Relaxed structures: Pa-3 RuS2(100) on Pnma SrZrO3(010)

1 cell of RuS2(100) on 1 of SrZrO3(010), with [001] along [001]; the film is strained by +3.7% and +2.9% in the plane and −1.0% along its normal. The learned potential PET-MAD placed the film on the substrate, for up to three pairs of terminations. DFT then relaxed up to 6 Å on each side of the interface, with the rest of the substrate held and the rest of the film rigid, and the same atoms of each slab alone.

The interface (30 O, 16 Ru, 32 S, 10 Sr and 10 Zr atoms), relaxed in r2SCAN+rVV10:
98
Lattice="5.782 0 0 0 5.8258 0 0 0 56" pbc="T T F"
O 3.272 2.736 7.2
O 5.402 5.648 7.199
Sr 3.007 0.238 7.344
Sr 5.671 3.154 7.348
O 1.163 1.737 8.946
O 1.73 4.651 8.945
Zr 0.014 0.02 9.2
Zr 2.879 2.931 9.2
O 4.058 1.171 9.501
O 4.616 4.085 9.502
O 0.414 0.118 11.296
Sr 5.761 2.729 11.311
O 2.478 3.032 11.297
Sr 2.914 5.641 11.31
O 4.118 1.238 13.022
O 4.555 4.151 13.022
Zr 0 0 13.335
Zr 2.891 2.913 13.335
O 1.227 1.675 13.648
O 1.664 4.588 13.648
Sr 2.855 0.178 15.386
O 3.312 2.806 15.386
Sr 0.036 3.091 15.386
O 5.361 5.718 15.386
O 1.227 1.675 17.123
O 1.664 4.588 17.123
Zr 0 0 17.436
Zr 2.891 2.913 17.436
O 4.118 1.238 17.749
O 4.555 4.151 17.749
O 0.42 0.107 19.487
Sr 5.746 2.735 19.487
O 2.47 3.02 19.487
Sr 2.927 5.648 19.487
O 4.521 4.188 21.116
O 4.153 1.268 21.311
Zr 2.888 2.92 21.522
Zr 0.004 5.778 21.528
O 1.649 4.574 21.736
O 1.275 1.63 21.921
Sr 2.838 0.075 23.584
O 3.314 3.206 23.552
O 5.411 5.505 23.593
Sr 0.055 2.962 23.683
O 4.235 1.353 25.324
O 1.407 1.517 25.267
O 1.578 4.478 25.33
Zr 2.962 2.948 25.52
Zr 5.758 5.813 25.565
O 4.59 4.174 26.292
S 5.477 1.278 28.029
S 2.534 2.784 28.136
Ru 4.691 3.486 28.555
Ru 1.822 0.647 28.697
S 1.178 4.185 29.139
S 4.11 5.753 29.138
S 4.19 2.848 30.698
S 1.256 1.23 30.763
Ru 4.808 0.572 31.349
Ru 1.909 3.493 31.35
S 5.464 4.153 31.962
S 2.574 5.729 31.974
S 5.46 1.23 33.513
S 2.561 2.825 33.51
Ru 1.915 0.576 34.123
Ru 4.804 3.488 34.123
S 1.269 4.145 34.733
S 4.156 5.746 34.736
S 1.27 1.23 36.295
S 4.152 2.827 36.289
Ru 4.81 0.571 36.906
Ru 1.913 3.482 36.904
S 5.453 4.138 37.513
S 2.566 5.734 37.516
S 5.46 1.23 39.074
S 2.561 2.825 39.072
Ru 1.915 0.576 39.685
Ru 4.804 3.488 39.685
S 1.269 4.145 40.295
S 4.156 5.746 40.297
S 1.27 1.23 41.857
S 4.152 2.827 41.851
Ru 4.81 0.571 42.468
Ru 1.913 3.482 42.465
S 5.453 4.138 43.075
S 2.566 5.734 43.078
S 5.471 1.236 44.631
S 2.579 2.807 44.628
Ru 1.925 0.556 45.242
Ru 4.815 3.487 45.24
S 1.252 4.132 45.85
S 4.142 5.737 45.852
S 1.205 1.223 47.465
S 4.095 2.822 47.466
Ru 4.703 0.498 47.91
Ru 1.809 3.543 47.91
S 5.433 4.178 48.564
S 2.541 5.693 48.565

The strained slab of Pa-3 RuS2(100) alone (16 Ru and 32 S atoms), relaxed in r2SCAN+rVV10:
48
Lattice="5.782 0 0 0 5.8258 0 0 0 33.6" pbc="T T F"
S 0.09 0.857 6.513
S 2.98 2.367 6.513
Ru 2.225 0.235 7.17
Ru 5.115 2.989 7.172
S 1.627 3.728 7.634
S 4.518 5.322 7.634
S 1.679 0.817 9.231
S 4.57 2.406 9.233
Ru 5.225 0.152 9.851
Ru 2.333 3.071 9.851
S 0.097 3.738 10.473
S 2.988 5.313 10.472
S 0.098 0.813 12.018
S 2.98 2.408 12.015
Ru 2.334 0.158 12.628
Ru 5.224 3.071 12.629
S 1.688 3.728 13.239
S 4.576 5.329 13.241
S 1.69 0.813 14.8
S 4.571 2.41 14.794
Ru 5.23 0.154 15.411
Ru 2.333 3.065 15.409
S 0.091 3.72 16.018
S 2.986 5.317 16.022
S 0.098 0.813 17.58
S 2.98 2.408 17.577
Ru 2.334 0.158 18.19
Ru 5.224 3.071 18.19
S 1.688 3.728 18.801
S 4.576 5.329 18.803
S 1.69 0.813 20.362
S 4.571 2.41 20.356
Ru 5.23 0.154 20.973
Ru 2.333 3.065 20.971
S 0.091 3.72 21.58
S 2.986 5.317 21.584
S 0.109 0.819 23.136
S 2.999 2.39 23.133
Ru 2.345 0.139 23.748
Ru 5.235 3.069 23.746
S 1.672 3.714 24.356
S 4.562 5.319 24.357
S 1.624 0.806 25.971
S 4.515 2.404 25.971
Ru 5.122 0.081 26.416
Ru 2.229 3.126 26.416
S 0.071 3.761 27.07
S 2.96 5.275 27.07

The interface (30 O, 16 Ru, 32 S, 10 Sr and 10 Zr atoms), relaxed in r2SCAN+rVV10:
98
Lattice="5.782 0 0 0 5.8258 0 0 0 56" pbc="T T F"
O 4.189 1.306 7.407
O 4.484 4.22 7.402
Zr 5.714 0.023 7.68
Zr 2.957 2.938 7.68
O 1.35 1.535 7.903
O 1.542 4.449 7.904
Sr 2.829 0.134 9.523
Sr 0.061 3.045 9.522
O 3.302 2.832 9.633
O 5.373 5.742 9.633
O 1.225 1.672 11.36
O 1.665 4.585 11.361
Zr 2.884 2.901 11.691
Zr 0.005 5.813 11.692
O 4.118 1.238 11.991
O 4.555 4.151 11.991
O 0.42 0.107 13.728
Sr 5.746 2.735 13.728
O 2.47 3.02 13.728
Sr 2.927 5.648 13.728
O 4.118 1.238 15.466
O 4.555 4.151 15.466
Zr 0 0 15.779
Zr 2.891 2.913 15.779
O 1.227 1.675 16.092
O 1.664 4.588 16.092
Sr 2.855 0.178 17.83
O 3.312 2.806 17.83
Sr 0.036 3.091 17.83
O 5.361 5.718 17.83
O 1.227 1.675 19.568
O 1.664 4.588 19.568
Zr 0 0 19.881
Zr 2.891 2.913 19.881
O 4.118 1.238 20.194
O 4.555 4.151 20.194
O 0.356 0.069 21.938
Sr 5.755 2.731 21.916
O 2.544 3.031 21.927
Sr 2.888 5.677 21.927
O 4.101 1.212 23.787
O 4.59 4.101 23.816
O 1.192 1.717 24.032
Zr 2.826 2.933 24.009
Zr 5.76 5.786 24.012
O 1.713 4.636 24.14
Sr 2.621 0.285 25.846
Sr 5.54 2.731 25.763
O 0.136 0.232 26.086
O 3.153 2.675 26.08
S 1.079 3.624 28.016
S 3.963 5.035 28.016
Ru 3.201 2.925 28.49
Ru 0.296 5.74 28.491
S 2.587 0.626 29.043
S 5.481 2.21 29.041
S 2.691 3.506 30.637
S 5.58 5.149 30.637
Ru 0.427 2.861 31.261
Ru 3.313 5.797 31.264
S 1.082 0.627 31.876
S 3.977 2.205 31.876
S 1.079 3.529 33.42
S 3.961 5.124 33.417
Ru 3.315 2.875 34.03
Ru 0.423 5.788 34.031
S 2.669 0.619 34.641
S 5.556 2.219 34.643
S 2.67 3.529 36.202
S 5.552 5.126 36.197
Ru 0.428 2.87 36.813
Ru 3.313 5.781 36.811
S 1.072 0.611 37.42
S 3.966 2.208 37.424
S 1.079 3.529 38.982
S 3.961 5.124 38.979
Ru 3.315 2.875 39.592
Ru 0.423 5.788 39.592
S 2.669 0.619 40.203
S 5.556 2.219 40.205
S 2.67 3.529 41.764
S 5.552 5.126 41.758
Ru 0.428 2.87 42.375
Ru 3.313 5.781 42.373
S 1.072 0.611 42.982
S 3.966 2.208 42.986
S 1.089 3.535 44.538
S 3.979 5.106 44.535
Ru 3.326 2.856 45.15
Ru 0.433 5.786 45.148
S 2.652 0.605 45.758
S 5.542 2.21 45.759
S 2.605 3.522 47.373
S 5.495 5.121 47.373
Ru 3.209 0.017 47.818
Ru 0.321 2.797 47.818
S 1.051 0.651 48.472
S 3.941 2.166 48.472
